Relaxed surfaces of SrSb2 (C2/m)

Miller indices refer to the conventional cell with roughly a = 12.0 Å, b = 4.3 Å, c = 7.9 Å, beta = 86.5°. A slab's termination, or an adsorbate's site, needn't be the most stable one. Unless it was free, the lattice is the bulk crystal's, which may come from another functional.

A (001) slab with Sr beyond the crystal's formula (Sb14Sr8), relaxed in r2SCAN+rVV10:
22
Lattice="6.3337 0 0 2.8326 7.9838 0 0 0 29.4583" pbc="T T F"
Sb 4.382 0.713 7.94
Sr 3.967 7.685 9.126
Sr 2.686 3.536 9.344
Sb 5.818 2.713 9.516
Sb 7.048 6.315 9.482
Sb 1.163 1.789 11.729
Sb 2.759 5.846 11.805
Sr 4.407 0.66 12.25
Sr 5.987 4.671 12.46
Sb 4.304 7.386 13.833
Sb 3.067 3.425 13.853
Sb 3.603 1.045 15.625
Sb 4.841 5.005 15.605
Sr 1.92 3.759 16.999
Sr 3.5 7.77 17.208
Sb 5.148 2.584 17.653
Sb 6.744 6.642 17.729
Sb 2.089 5.717 19.942
Sb 0.859 2.115 19.976
Sr 5.221 4.895 20.114
Sr 3.94 0.746 20.333
Sb 3.525 7.718 21.519
